Relaxed point defects in CuAl5O8 (F-43m)

Each is one defect in a periodic cell, named by the atoms that it adds and removes. Nearby atoms may have rearranged, and its site needn't be the most stable one. Unless it was free, the lattice is the bulk crystal's, which may come from another functional.

One interstitial H atom (Al30Cu6HO48, charge +1), loosely relaxed in r2SCAN:
85
Lattice="8.0191 4.0096 -4.0096 4.0096 -8.0191 -4.0096 -4.0096 -4.0096 -8.0191" pbc="T T T"
O 6.881 -6.893 -14.935
O 2.886 -9.131 -13.155
O 5.121 -6.894 -13.198
O 6.875 -5.142 -13.174
Al 6.991 -6.986 -13.093
Al 5.03 -5.025 -13.092
O 4.928 -3.079 -12.979
H 3.466 -8.553 -12.588
Cu 8.004 -4.026 -12.037
Cu 4.406 -7.611 -11.624
O 0.928 -8.954 -11.117
O 7.07 -7.085 -11.109
O 4.929 -4.947 -11.109
O 3.061 -3.079 -11.111
Al 0.994 -6.982 -11.003
Al 2.941 -5.022 -11.008
Al 5.032 -2.977 -11.008
O 2.837 -6.889 -10.916
O 1.099 -5.135 -10.911
O 9.14 -5.135 -10.915
O 6.879 -2.885 -10.917
O 5.121 -1.131 -10.914
Al 1.985 -10.033 -10.027
Al 6.024 -5.991 -10.025
Al 2.001 -2.014 -10.046
O 1.104 -6.894 -9.158
O 2.862 -5.138 -9.161
O 5.127 -2.884 -9.158
O 6.878 -1.124 -9.16
Al 1.017 -5.051 -9.065
Al 9.056 -5.039 -9.072
Al -1.042 -3.036 -9.063
Al 6.974 -2.965 -9.072
Al 5.03 -1.037 -9.069
O 3.067 -8.949 -8.972
O 4.937 -7.078 -8.963
Al 2.944 -6.983 -9.044
O -0.952 -4.951 -8.969
O 7.083 -4.935 -8.965
O 0.913 -3.071 -8.968
O 8.939 -3.076 -8.967
O 3.055 -0.937 -8.967
O 4.928 0.93 -8.967
Cu 4.01 -4.029 -8.04
Cu 8.002 0.001 -8.027
O 3.069 -7.079 -7.094
Al 6.981 -5.036 -7.056
O 0.916 -4.945 -7.101
O 8.936 -4.943 -7.09
O -0.948 -3.07 -7.107
O 7.073 -3.081 -7.089
O 4.928 -0.935 -7.101
Al 2.966 -9.053 -6.994
Al 5.035 -6.98 -6.997
Al -1.052 -5.051 -6.995
Al 1.026 -3.002 -6.995
Al 9.044 -2.973 -7.021
Al 2.986 -1.055 -6.999
Al 5.032 1.037 -6.998
O 5.15 -5.126 -6.882
O 2.875 -2.897 -6.904
O 1.118 -1.16 -6.906
O 9.133 -1.131 -6.912
O 6.879 1.13 -6.905
Al 1.982 -6.018 -6.031
Al 5.994 -1.994 -6.036
O 1.115 -2.89 -5.15
O 2.869 -1.131 -5.152
O 5.149 -6.866 -5.146
Al 4.97 -5.038 -5.054
Al 2.957 -2.976 -5.056
Al 6.973 1.037 -5.059
O 5.125 1.133 -5.15
O 6.887 2.887 -5.147
O 3.055 -4.947 -4.96
O 4.937 -3.084 -4.957
Al 1.024 -1.051 -5.036
O 7.07 -0.941 -4.956
Cu 4.019 -8.012 -4.03
Cu 3.991 0.012 -4.03
O 3.058 -3.081 -3.092
O 0.926 -0.928 -3.086
Al 2.956 -5.046 -2.988
O 2.88 1.151 -2.876
Al 1.985 -2.015 -2.019

One interstitial H atom (Al30Cu6HO48, charge -1), relaxed in r2SCAN:
85
Lattice="8.0191 4.0096 -4.0096 4.0096 -8.0191 -4.0096 -4.0096 -4.0096 -8.0191" pbc="T T T"
O 6.882 -6.928 -14.92
O 5.127 -6.892 -13.172
O 6.89 -5.167 -13.172
O 2.861 -9.157 -13.145
Al 6.971 -7.002 -13.071
Al 5.049 -5.028 -13.096
O 4.96 -3.062 -12.998
Cu 4.019 -8.017 -12.05
O 0.946 -9.004 -11.116
O 7.063 -7.1 -11.112
O 4.944 -4.949 -11.112
O 3.083 -3.075 -11.113
Al 1.014 -6.995 -11.014
Al 2.996 -5.062 -10.997
Al 5.05 -2.966 -11.034
O 2.877 -6.915 -10.905
O 9.1 -5.159 -10.902
O 1.189 -5.145 -10.914
O 6.891 -2.888 -10.895
O 5.134 -1.125 -10.887
Al 1.99 -10.038 -10.029
Al 6 -6.028 -10.034
Al 1.992 -2.025 -10.044
O 1.101 -6.889 -9.166
O 5.127 -2.892 -9.17
Al 2.948 -6.998 -9.059
O 2.879 -5.152 -9.144
Al 9.022 -5.062 -9.053
Al 1.015 -5.041 -9.064
Al -1.037 -3.001 -9.058
Al 6.971 -2.993 -9.059
O 6.881 -1.144 -9.131
Al 5.031 -1.048 -9.053
O 3.02 -8.953 -8.982
O 4.926 -7.087 -8.973
O 7.064 -4.95 -8.963
O 0.934 -3.078 -8.962
O 8.934 -3.091 -8.957
O 3.055 -0.954 -8.963
O 4.925 0.916 -8.959
O -0.909 -4.918 -8.806
Cu -0.017 -8.023 -8.043
Cu 4.016 -4.006 -8.035
Cu 8.013 0.002 -8.011
O 3.02 -7.075 -7.105
O 8.938 -4.951 -7.09
O 0.945 -4.943 -7.053
O -0.933 -3.066 -7.053
O 7.065 -3.089 -7.087
O 4.929 -0.953 -7.101
Al 2.924 -9.052 -7.008
Al 5.025 -7.011 -6.999
Al -1.027 -5.039 -6.963
Al 6.954 -5.036 -6.975
Al 1.015 -2.996 -6.975
Al 9.042 -2.996 -6.996
Al 2.943 -1.065 -7.015
Al 5.014 1.011 -6.99
O 6.876 -6.84 -6.899
O 5.105 -5.15 -6.887
O 2.859 -2.913 -6.901
O 1.095 -1.153 -6.899
O 9.142 -1.162 -6.916
O 6.85 1.116 -6.907
Al 1.99 -6.028 -6.019
Al 6.002 -2.008 -6.016
O 5.133 -6.922 -5.151
O 2.868 -1.139 -5.211
O 1.124 -2.886 -5.126
Al 6.994 1.033 -5.065
O 5.124 1.109 -5.143
O 6.848 2.875 -5.148
Al 5.027 -5.074 -5.044
O 3.076 -4.995 -4.973
O 4.944 -3.089 -4.962
Al 2.972 -2.989 -5.038
Al 1.017 -1.039 -5.037
O 7.093 -0.938 -4.966
Cu 4.011 0.001 -4.029
Cu 8.016 3.972 -4.034
O 3.103 -3.243 -3.121
O 0.76 -0.911 -3.117
Al 2.982 -5.086 -3.002
H 2.986 -1.023 -3.011
Al 2.092 -1.915 -2.114

One interstitial H atom (Al30Cu6HO48, atomic moments summing to 0.9 μB), loosely relaxed in r2SCAN:
85
Lattice="8.0191 4.0096 -4.0096 4.0096 -8.0191 -4.0096 -4.0096 -4.0096 -8.0191" pbc="T T T"
O 6.824 -6.898 -14.91
O 2.867 -9.164 -13.157
O 6.903 -5.134 -13.159
O 5.133 -6.873 -13.126
Al 5.051 -5.031 -13.053
Al 6.985 -6.978 -13.037
O 4.958 -3.071 -12.951
Cu 4.001 -8.038 -12.042
Cu 8.048 -4.029 -12.014
Cu 0.082 -11.946 -11.946
O 0.908 -8.864 -11.125
O 7.081 -7.081 -11.061
O 4.953 -4.941 -11.082
O 3.087 -3.071 -11.079
H 0.972 -11.058 -11.05
Al 1.025 -6.975 -11.014
Al 2.972 -5.047 -10.997
Al 5.064 -3.013 -10.965
O 2.878 -6.888 -10.92
O 1.123 -5.132 -10.913
O 9.173 -5.118 -10.852
O 6.911 -2.893 -10.888
O 5.13 -1.195 -10.899
Al 1.934 -10.094 -10.096
Al 6.02 -6.011 -10.006
Al 2.005 -2.01 -10.008
O 1.111 -6.893 -9.163
O 2.877 -5.157 -9.156
O 6.894 -1.114 -9.15
Al 2.954 -7.014 -9.076
Al 1.032 -5.052 -9.066
Al -1.029 -2.989 -9.07
O 5.155 -2.882 -9.117
O 3.047 -8.982 -8.981
O 4.933 -7.092 -8.968
O -0.948 -4.953 -8.967
Al 9.08 -5.014 -9.019
O 0.946 -3.092 -8.977
Al 6.997 -2.967 -9.044
Al 5.048 -1.031 -9.028
O 3.079 -0.93 -8.951
O 7.096 -4.936 -8.939
O 8.958 -3.062 -8.94
O 4.932 0.925 -8.841
Cu 3.996 -4.028 -8.044
Cu 8 0.023 -8.002
O 3.069 -7.09 -7.099
O 0.945 -4.964 -7.106
O 8.959 -4.934 -7.067
O -0.844 -3.102 -7.115
O 7.087 -3.065 -7.07
O 4.945 -0.932 -7.053
Al 2.988 -9.04 -6.983
Al 5.05 -6.979 -7.041
Al -1.022 -5.051 -6.991
Al 6.988 -5.045 -6.985
Al 1.045 -2.985 -7.002
Al 9.016 -2.954 -6.955
Al 2.975 -1.03 -6.976
O 5.143 -5.13 -6.91
O 2.888 -2.882 -6.902
O 1.132 -1.133 -6.905
O 9.136 -1.108 -6.879
Al 5.054 1.046 -6.945
O 6.912 1.154 -6.844
Al 1.998 -6.016 -6.035
Al 6.016 -1.991 -5.997
O 5.121 -6.908 -5.22
O 1.126 -2.901 -5.151
Al 5.033 -5.037 -5.06
Al 2.968 -2.977 -5.054
Al 1.003 -1.057 -5.063
O 2.86 -1.131 -5.135
O 5.175 1.166 -5.095
O 6.962 2.954 -5.071
O 3.068 -4.957 -4.957
O 4.932 -3.062 -4.966
Al 7.015 1.061 -5.009
O 7.093 -0.92 -4.931
Cu 4.011 -0.006 -4.052
O 3.055 -3.065 -3.095
O 0.928 -0.939 -3.089
Al 2.968 -5.031 -2.98
O 2.892 1.128 -2.904
Al 2.003 -2.012 -2.025
